Relaxed structures from a DFT study of the ligand transfer F* + In(CH3)3 → CH3* + InF(CH3)2, which hands CH3 to a top Zn atom (originally bonded to 4 F and 1 O) on fluorinated wurtzite ZnO(10-10), with 11.9 F per nm²

They can include metastable forms and reference structures, such as a clean host or a free molecule. Learned potentials proposed many of the starting structures, and made any amorphous part.

A slab (3 C, 32 F, 9 H, 1 In, 48 O and 64 Zn atoms), relaxed in r2SCAN+rVV10 with the first 72 atoms held:
157
Lattice="12.232 0 0 -5.4269 10.9622 0 0 0 30" pbc="T T F"
F 7.604 2.604 6
F 3.189 5.344 6
F -1.225 8.085 6
F 6.592 10.825 6
F 5.708 0.108 6.566
F 1.293 2.848 6.566
F 9.11 5.589 6.566
F 4.696 8.329 6.566
Zn 0.763 1.065 7.164
Zn 8.58 3.806 7.164
Zn 4.166 6.546 7.164
Zn -0.249 9.287 7.164
Zn 6.806 1.475 7.353
Zn 2.391 4.216 7.353
Zn -2.023 6.957 7.353
Zn 5.794 9.697 7.353
O 2.419 0.333 7.753
O 10.237 3.073 7.753
O 5.822 5.814 7.753
O 1.407 8.554 7.753
F 8.484 0.379 7.923
F 4.069 3.119 7.923
F -0.345 5.86 7.923
F 7.472 8.6 7.923
O 11.643 0.29 8.563
Zn 10.093 1.431 8.645
O 7.228 3.031 8.563
Zn 5.678 4.171 8.645
O 2.813 5.771 8.563
Zn 1.264 6.912 8.645
O -1.601 8.512 8.563
Zn -3.151 9.652 8.645
Zn 3.641 1.34 8.679
Zn -0.774 4.081 8.679
Zn 7.043 6.822 8.679
Zn 2.629 9.562 8.679
F 5.519 0.695 8.988
F 1.105 3.436 8.988
F 8.922 6.176 8.988
F 4.507 8.917 8.988
Zn 12.2 0.006 10.413
Zn 7.785 2.747 10.413
Zn 3.371 5.487 10.413
Zn -1.044 8.228 10.413
O 9.46 1.704 10.505
O 5.045 4.444 10.505
O 0.63 7.185 10.505
O -3.784 9.925 10.505
O 3.331 1.725 10.573
O -1.083 4.466 10.573
O 6.734 7.206 10.573
O 2.319 9.947 10.573
Zn 6.114 0.017 10.766
Zn 1.699 2.757 10.766
Zn -2.716 5.498 10.766
Zn 5.102 8.238 10.766
Zn 9.171 0.023 11.44
Zn 10.832 2.724 11.447
Zn 4.756 2.763 11.44
Zn 0.342 5.504 11.44
Zn 6.417 5.465 11.447
Zn -4.073 8.244 11.44
Zn 2.002 8.205 11.447
Zn -2.412 10.946 11.447
O 0.27 1.677 11.48
O 6.446 1.766 11.519
O 8.087 4.417 11.48
O 2.031 4.507 11.519
O -2.384 7.247 11.519
O 3.673 7.158 11.48
O -0.742 9.898 11.48
O 5.433 9.988 11.519
O 2.482 0.296 13.345
O 8.668 0.387 13.312
Zn 0.798 1.329 13.349
O 10.303 3.031 13.347
O 4.253 3.134 13.309
Zn 8.615 4.057 13.342
O 5.883 5.772 13.342
O -0.161 5.865 13.317
Zn 4.2 6.805 13.347
O 1.474 8.512 13.348
O 7.657 8.612 13.309
Zn -0.205 9.555 13.34
Zn 6.994 1.415 13.371
Zn 2.572 4.149 13.376
Zn -1.842 6.885 13.37
Zn 5.976 9.626 13.374
Zn 3.915 1.38 14.048
Zn 7.318 6.859 14.043
Zn -0.5 4.116 14.063
Zn 2.91 9.597 14.051
O 5.557 0.348 14.2
O 1.138 3.081 14.222
O 8.951 5.812 14.193
O 4.543 8.557 14.215
O 11.678 0.329 14.333
O 7.268 3.072 14.347
O 2.848 5.813 14.342
O -1.56 8.558 14.308
Zn 10.003 1.363 14.425
Zn 5.588 4.107 14.427
Zn 1.173 6.847 14.423
Zn -3.24 9.587 14.427
F 3.342 2.063 15.833
F 6.721 7.519 15.824
F 2.306 10.244 15.841
F -1.107 4.795 15.85
Zn 1.456 2.697 16.116
Zn 9.227 5.443 16.087
Zn 4.849 8.174 16.111
Zn 0.433 10.945 16.092
Zn 0.091 0.038 16.179
Zn 7.909 2.796 16.2
Zn 3.498 5.534 16.191
Zn -0.94 8.284 16.157
O 9.451 1.644 16.278
O 5.042 4.394 16.28
O 0.607 7.132 16.288
O -3.79 9.868 16.277
F -2.604 7.266 16.734
F 6.297 1.735 16.897
F 1.876 4.483 16.887
F 5.274 9.949 16.885
O -0.788 9.936 17.018
O 0.255 1.681 17.059
O 8.054 4.445 17.08
O 3.612 7.194 17.056
Zn 0.194 5.56 17.448
Zn 9.037 0.087 17.476
Zn 4.625 2.834 17.484
Zn 8.012 8.313 17.484
Zn 1.962 7.95 17.613
Zn 10.832 2.393 17.664
Zn 6.401 5.172 17.681
Zn -2.427 10.644 17.681
F 3.522 1.471 18.264
F -0.763 4.132 18.273
F 6.868 6.977 18.257
F 2.515 9.69 18.275
F 9.861 1.197 18.833
F 5.431 3.961 18.837
H -2.078 6.32 18.764
F -3.402 9.436 18.836
F 0.995 6.726 18.853
H -0.057 9.713 19.255
C -2.193 6.434 19.847
H -3.072 7.059 20.019
H -2.365 5.441 20.262
C -0.193 9.534 20.325
H -1.105 10.05 20.637
In -0.426 7.408 20.701
H 0.654 9.967 20.857
H 0.737 5.251 21.928
C 0.733 6.312 22.175
H 1.756 6.685 22.197
H 0.29 6.441 23.163

A slab (3 C, 32 F, 9 H, 1 In, 48 O and 64 Zn atoms), relaxed in r2SCAN+rVV10 with the first 72 atoms held:
157
Lattice="12.232 0 0 -5.4269 10.9622 0 0 0 30" pbc="T T F"
F 7.604 2.604 6
F 3.189 5.344 6
F -1.225 8.085 6
F 6.592 10.825 6
F 5.708 0.108 6.566
F 1.293 2.848 6.566
F 9.11 5.589 6.566
F 4.696 8.329 6.566
Zn 0.763 1.065 7.164
Zn 8.58 3.806 7.164
Zn 4.166 6.546 7.164
Zn -0.249 9.287 7.164
Zn 6.806 1.475 7.353
Zn 2.391 4.216 7.353
Zn -2.023 6.957 7.353
Zn 5.794 9.697 7.353
O 2.419 0.333 7.753
O 10.237 3.073 7.753
O 5.822 5.814 7.753
O 1.407 8.554 7.753
F 8.484 0.379 7.923
F 4.069 3.119 7.923
F -0.345 5.86 7.923
F 7.472 8.6 7.923
O 11.643 0.29 8.563
Zn 10.093 1.431 8.645
O 7.228 3.031 8.563
Zn 5.678 4.171 8.645
O 2.813 5.771 8.563
Zn 1.264 6.912 8.645
O -1.601 8.512 8.563
Zn -3.151 9.652 8.645
Zn 3.641 1.34 8.679
Zn -0.774 4.081 8.679
Zn 7.043 6.822 8.679
Zn 2.629 9.562 8.679
F 5.519 0.695 8.988
F 1.105 3.436 8.988
F 8.922 6.176 8.988
F 4.507 8.917 8.988
Zn 12.2 0.006 10.413
Zn 7.785 2.747 10.413
Zn 3.371 5.487 10.413
Zn -1.044 8.228 10.413
O 9.46 1.704 10.505
O 5.045 4.444 10.505
O 0.63 7.185 10.505
O -3.784 9.925 10.505
O 3.331 1.725 10.573
O -1.083 4.466 10.573
O 6.734 7.206 10.573
O 2.319 9.947 10.573
Zn 6.114 0.017 10.766
Zn 1.699 2.757 10.766
Zn -2.716 5.498 10.766
Zn 5.102 8.238 10.766
Zn 9.171 0.023 11.44
Zn 10.832 2.724 11.447
Zn 4.756 2.763 11.44
Zn 0.342 5.504 11.44
Zn 6.417 5.465 11.447
Zn -4.073 8.244 11.44
Zn 2.002 8.205 11.447
Zn -2.412 10.946 11.447
O 0.27 1.677 11.48
O 6.446 1.766 11.519
O 8.087 4.417 11.48
O 2.031 4.507 11.519
O -2.384 7.247 11.519
O 3.673 7.158 11.48
O -0.742 9.898 11.48
O 5.433 9.988 11.519
O 8.675 0.386 13.31
Zn 0.82 1.331 13.339
O 10.297 3.04 13.339
O 4.243 3.135 13.305
Zn 8.62 4.087 13.349
O 5.896 5.778 13.346
O -0.172 5.866 13.313
Zn 4.2 6.786 13.339
O 1.466 8.507 13.342
O 7.671 8.612 13.325
Zn -0.226 9.531 13.345
O 2.486 0.276 13.353
Zn 7.002 1.41 13.358
Zn 2.563 4.154 13.38
Zn -1.855 6.892 13.384
Zn 5.992 9.627 13.371
Zn 3.911 1.379 14.033
Zn 2.924 9.578 14.014
Zn -0.505 4.119 14.069
Zn 7.309 6.875 14.098
O 5.554 0.345 14.164
O 1.137 3.081 14.221
O 8.947 5.824 14.233
O 4.551 8.542 14.172
O 11.701 0.338 14.318
O 7.248 3.083 14.304
Zn 10.026 1.363 14.398
Zn 5.571 4.117 14.416
O 2.856 5.808 14.353
Zn 1.17 6.839 14.425
O -1.567 8.552 14.351
Zn -3.248 9.579 14.487
F 3.335 2.043 15.83
F 2.329 10.25 15.798
F -1.121 4.714 15.865
F 6.712 7.527 15.877
Zn 0.442 10.916 16.028
Zn 1.451 2.691 16.115
Zn 7.876 2.804 16.13
Zn 9.228 5.495 16.146
Zn 4.848 8.162 16.072
Zn 0.113 0.051 16.167
O 9.442 1.681 16.246
Zn 3.501 5.541 16.215
Zn -0.966 8.234 16.219
O 5.047 4.384 16.282
O 0.605 7.097 16.272
O -3.759 9.902 16.355
F 5.166 10.036 16.638
F 6.301 1.713 16.846
F 1.893 4.457 16.906
F -2.577 7.24 16.877
O 0.2 1.715 17.047
O 8.123 4.375 17.099
O 3.621 7.213 17.056
O -0.638 9.88 17.062
Zn 8.988 0.097 17.346
Zn 10.775 2.521 17.527
Zn 4.626 2.801 17.452
Zn 0.216 5.563 17.489
Zn 1.949 7.937 17.63
Zn -2.304 10.599 17.638
Zn 6.444 5.082 17.674
Zn 7.912 8.457 17.786
F 3.542 1.438 18.258
F -0.873 4.205 18.305
F 7.05 6.778 18.318
F 2.563 9.703 18.258
H 6.913 10.395 18.585
F 9.883 1.176 18.784
F 5.482 3.852 18.829
F 1.041 6.703 18.825
H 5.653 9.025 18.798
F -2.869 9.231 18.862
C 6.479 9.604 19.196
H 0.681 1.875 19.918
H 7.155 9.093 19.877
In 10.916 0.173 20.599
C 0.087 1.789 20.83
H -0.431 2.732 21.005
H 8.29 0.02 21.203
H 3.532 9.341 21.211
C 3.708 10.37 21.523
H 0.764 1.605 21.665
H 3.777 10.411 22.609

A slab (3 C, 32 F, 9 H, 1 In, 48 O and 64 Zn atoms), relaxed in r2SCAN+rVV10 with the first 72 atoms held:
157
Lattice="12.232 0 0 -5.4269 10.9622 0 0 0 30" pbc="T T F"
F 7.604 2.604 6
F 3.189 5.344 6
F -1.225 8.085 6
F 6.592 10.825 6
F 5.708 0.108 6.566
F 1.293 2.848 6.566
F 9.11 5.589 6.566
F 4.696 8.329 6.566
Zn 0.763 1.065 7.164
Zn 8.58 3.806 7.164
Zn 4.166 6.546 7.164
Zn -0.249 9.287 7.164
Zn 6.806 1.475 7.353
Zn 2.391 4.216 7.353
Zn -2.023 6.957 7.353
Zn 5.794 9.697 7.353
O 2.419 0.333 7.753
O 10.237 3.073 7.753
O 5.822 5.814 7.753
O 1.407 8.554 7.753
F 8.484 0.379 7.923
F 4.069 3.119 7.923
F -0.345 5.86 7.923
F 7.472 8.6 7.923
O 11.643 0.29 8.563
Zn 10.093 1.431 8.645
O 7.228 3.031 8.563
Zn 5.678 4.171 8.645
O 2.813 5.771 8.563
Zn 1.264 6.912 8.645
O -1.601 8.512 8.563
Zn -3.151 9.652 8.645
Zn 3.641 1.34 8.679
Zn -0.774 4.081 8.679
Zn 7.043 6.822 8.679
Zn 2.629 9.562 8.679
F 5.519 0.695 8.988
F 1.105 3.436 8.988
F 8.922 6.176 8.988
F 4.507 8.917 8.988
Zn 12.2 0.006 10.413
Zn 7.785 2.747 10.413
Zn 3.371 5.487 10.413
Zn -1.044 8.228 10.413
O 9.46 1.704 10.505
O 5.045 4.444 10.505
O 0.63 7.185 10.505
O -3.784 9.925 10.505
O 3.331 1.725 10.573
O -1.083 4.466 10.573
O 6.734 7.206 10.573
O 2.319 9.947 10.573
Zn 6.114 0.017 10.766
Zn 1.699 2.757 10.766
Zn -2.716 5.498 10.766
Zn 5.102 8.238 10.766
Zn 9.171 0.023 11.44
Zn 10.832 2.724 11.447
Zn 4.756 2.763 11.44
Zn 0.342 5.504 11.44
Zn 6.417 5.465 11.447
Zn -4.073 8.244 11.44
Zn 2.002 8.205 11.447
Zn -2.412 10.946 11.447
O 0.27 1.677 11.48
O 6.446 1.766 11.519
O 8.087 4.417 11.48
O 2.031 4.507 11.519
O -2.384 7.247 11.519
O 3.673 7.158 11.48
O -0.742 9.898 11.48
O 5.433 9.988 11.519
O 2.483 0.294 13.339
O 8.662 0.388 13.309
Zn 0.799 1.325 13.346
O 10.305 3.032 13.345
O 4.248 3.134 13.309
Zn 8.614 4.05 13.338
O 5.88 5.775 13.342
O -0.157 5.872 13.319
Zn 4.194 6.805 13.347
O 7.659 8.608 13.307
Zn -0.203 9.553 13.343
Zn 6.985 1.408 13.376
Zn 2.569 4.156 13.378
Zn -1.84 6.892 13.376
O 1.474 8.509 13.351
Zn 5.983 9.628 13.37
Zn 3.913 1.38 14.046
Zn 7.322 6.855 14.046
Zn -0.5 4.12 14.058
Zn 2.906 9.599 14.053
O 5.551 0.343 14.216
O 1.136 3.079 14.211
O 8.953 5.805 14.179
O 4.543 8.563 14.201
O 11.675 0.332 14.329
O 7.266 3.069 14.344
O 2.838 5.821 14.344
O -1.544 8.557 14.331
Zn 10 1.364 14.419
Zn 5.589 4.106 14.418
Zn 1.16 6.856 14.448
Zn -3.231 9.581 14.415
F 3.33 2.037 15.833
F -1.092 4.81 15.845
F 6.728 7.51 15.829
F 2.288 10.245 15.84
Zn 1.447 2.689 16.102
Zn 9.229 5.431 16.073
Zn 4.867 8.178 16.087
Zn 0.403 10.927 16.112
Zn 0.081 0.045 16.178
Zn 7.902 2.789 16.198
Zn 3.501 5.527 16.187
Zn -0.966 8.292 16.209
O 9.446 1.639 16.27
O 5.05 4.39 16.273
O 0.602 7.152 16.327
O -3.792 9.884 16.25
F -2.665 7.274 16.672
F 1.873 4.472 16.85
F 6.291 1.727 16.897
F 5.268 9.953 16.878
O 3.659 7.184 17.046
O 0.247 1.688 17.063
O 8.068 4.434 17.083
O -0.813 9.948 17.082
Zn 9.023 0.078 17.462
Zn 4.631 2.845 17.482
Zn 0.204 5.553 17.459
Zn 8.022 8.345 17.497
Zn 2.007 7.921 17.611
Zn -2.476 10.701 17.65
Zn 10.818 2.39 17.664
Zn 6.413 5.182 17.661
F 3.514 1.507 18.273
F -0.819 4.15 18.272
F 6.934 6.961 18.271
F 2.501 9.678 18.266
F 9.838 1.188 18.822
F 5.457 3.968 18.829
F 1.28 6.515 18.83
H -1.28 7.967 18.787
F -3.566 9.608 18.823
H -1.804 6.239 18.972
C -1.588 7.182 19.487
H -2.508 7.514 19.971
H 1.156 9.427 20.454
In 0.109 6.924 20.874
H 0.105 4.2 21.06
C 1.176 8.755 21.313
H 2.214 8.547 21.573
C 0.329 4.979 21.789
H 1.34 4.838 22.169
H 0.71 9.269 22.155
H -0.369 4.882 22.622

A slab (1 C, 31 F, 3 H, 48 O and 64 Zn atoms), relaxed in r2SCAN+rVV10 with the first 72 atoms held:
147
Lattice="12.232 0 0 -5.4269 10.9622 0 0 0 30" pbc="T T F"
F 7.604 2.604 6
F 3.189 5.344 6
F -1.225 8.085 6
F 6.592 10.825 6
F 5.708 0.108 6.566
F 1.293 2.848 6.566
F 9.11 5.589 6.566
F 4.696 8.329 6.566
Zn 0.763 1.065 7.164
Zn 8.58 3.806 7.164
Zn 4.166 6.546 7.164
Zn -0.249 9.287 7.164
Zn 6.806 1.475 7.353
Zn 2.391 4.216 7.353
Zn -2.023 6.957 7.353
Zn 5.794 9.697 7.353
O 2.419 0.333 7.753
O 10.237 3.073 7.753
O 5.822 5.814 7.753
O 1.407 8.554 7.753
F 8.484 0.379 7.923
F 4.069 3.119 7.923
F -0.345 5.86 7.923
F 7.472 8.6 7.923
O 11.643 0.29 8.563
Zn 10.093 1.431 8.645
O 7.228 3.031 8.563
Zn 5.678 4.171 8.645
O 2.813 5.771 8.563
Zn 1.264 6.912 8.645
O -1.601 8.512 8.563
Zn -3.151 9.652 8.645
Zn 3.641 1.34 8.679
Zn -0.774 4.081 8.679
Zn 7.043 6.822 8.679
Zn 2.629 9.562 8.679
F 5.519 0.695 8.988
F 1.105 3.436 8.988
F 8.922 6.176 8.988
F 4.507 8.917 8.988
Zn 12.2 0.006 10.413
Zn 7.785 2.747 10.413
Zn 3.371 5.487 10.413
Zn -1.044 8.228 10.413
O 9.46 1.704 10.505
O 5.045 4.444 10.505
O 0.63 7.185 10.505
O -3.784 9.925 10.505
O 3.331 1.725 10.573
O -1.083 4.466 10.573
O 6.734 7.206 10.573
O 2.319 9.947 10.573
Zn 6.114 0.017 10.766
Zn 1.699 2.757 10.766
Zn -2.716 5.498 10.766
Zn 5.102 8.238 10.766
Zn 9.171 0.023 11.44
Zn 10.832 2.724 11.447
Zn 4.756 2.763 11.44
Zn 0.342 5.504 11.44
Zn 6.417 5.465 11.447
Zn -4.073 8.244 11.44
Zn 2.002 8.205 11.447
Zn -2.412 10.946 11.447
O 0.27 1.677 11.48
O 6.446 1.766 11.519
O 8.087 4.417 11.48
O 2.031 4.507 11.519
O -2.384 7.247 11.519
O 3.673 7.158 11.48
O -0.742 9.898 11.48
O 5.433 9.988 11.519
O 2.489 0.305 13.343
O 8.632 0.356 13.306
O 10.279 3.01 13.313
O 4.249 3.14 13.305
Zn 8.616 4.062 13.343
O 5.894 5.793 13.339
Zn 4.203 6.82 13.349
O 1.456 8.482 13.34
O 7.675 8.62 13.309
Zn -0.206 9.547 13.347
Zn 0.811 1.351 13.353
Zn 6.98 1.414 13.376
Zn 2.571 4.167 13.379
O -0.178 5.832 13.351
Zn -1.831 6.898 13.373
Zn 6.001 9.646 13.365
Zn 7.336 6.865 14.036
Zn 3.917 1.391 14.056
Zn -0.534 4.083 14.088
Zn 2.888 9.568 14.057
O 5.55 0.34 14.214
O 1.141 3.102 14.217
O 8.969 5.816 14.212
O 4.562 8.581 14.186
O 11.688 0.347 14.33
O 7.246 3.088 14.323
O 2.862 5.825 14.345
O -1.555 8.555 14.346
Zn 9.988 1.34 14.369
Zn 5.571 4.13 14.417
Zn -3.227 9.601 14.427
Zn 1.169 6.826 14.457
F 3.332 2.083 15.831
F 6.778 7.558 15.821
F -1.37 4.231 15.898
F 2.225 10.052 15.864
Zn 1.471 2.83 16.135
Zn 9.232 5.435 16.096
Zn 4.917 8.257 16.076
Zn 0.42 10.92 16.105
Zn 0.128 0.123 16.183
O 9.355 1.598 16.191
Zn 7.846 2.805 16.178
Zn 3.515 5.601 16.212
Zn -0.914 8.273 16.201
O 5.056 4.429 16.271
O 0.638 7.137 16.313
O -3.785 9.908 16.272
F -2.558 7.212 16.842
F 6.249 1.738 16.868
F 5.325 10.016 16.899
O 0.209 1.805 17.005
F 2.004 4.515 16.959
O 3.686 7.283 17.016
O 8.071 4.419 17.109
O -0.779 9.924 17.079
Zn 10.736 2.526 17.397
Zn 9.09 0.166 17.513
Zn 4.584 2.863 17.457
Zn 8.026 8.332 17.458
Zn 2.077 8.114 17.579
Zn 6.404 5.163 17.671
Zn -2.427 10.66 17.67
Zn 0.253 5.833 17.76
F 6.95 6.946 18.25
F 3.49 1.49 18.258
H -1.853 4.371 18.334
F 2.585 9.844 18.342
C -0.825 4.521 18.714
F 9.884 1.419 18.756
H -0.245 3.589 18.792
F 5.421 3.951 18.822
F -3.41 9.447 18.824
F 1.216 7.08 18.921
H -0.982 4.831 19.75

A molecule (2 C, 1 F, 6 H and 1 In atoms), relaxed in r2SCAN+rVV10:
10
pbc="F F F"
F 0.631 0.345 -2.198
In 0.09 0.047 -0.312
C 1.803 -0.738 0.69
H 1.581 -1.08 1.697
H 2.193 -1.562 0.094
H 2.562 0.044 0.731
C -1.953 0.652 -0.174
H -2.517 0.106 -0.929
H -2.381 0.471 0.809
H -2.009 1.715 -0.407
